Relaxed crystal structures

MgZrN2 (I41/amd), relaxed in r2SCANh:
{"group": "I4_1/amd", "origin": 2, "cell": {"a": 4.448, "c": 9.201}, "sites": [["Mg", "4a", 0, 0.75, 0.125], ["Zr", "4b", 0, 0.25, 0.375], ["N", "8e", 0, 0.25, 0.1351]]}

ZrTi2N4 (Pnma), relaxed in r2SCAN:
{"group": "Pnma", "cell": {"a": 9.041, "b": 3.007, "c": 10.641}, "sites": [["Zr", "4c", 0.7557, 0.25, 0.6555], ["Ti", "4c", 0.4208, 0.25, 0.1077], ["Ti", "4c", 0.4268, 0.25, 0.6091], ["N", "4c", 0.2058, 0.25, 0.1838], ["N", "4c", 0.1317, 0.25, 0.4665], ["N", "4c", 0.5299, 0.25, 0.7852], ["N", "4c", 0.416, 0.25, 0.4217]]}
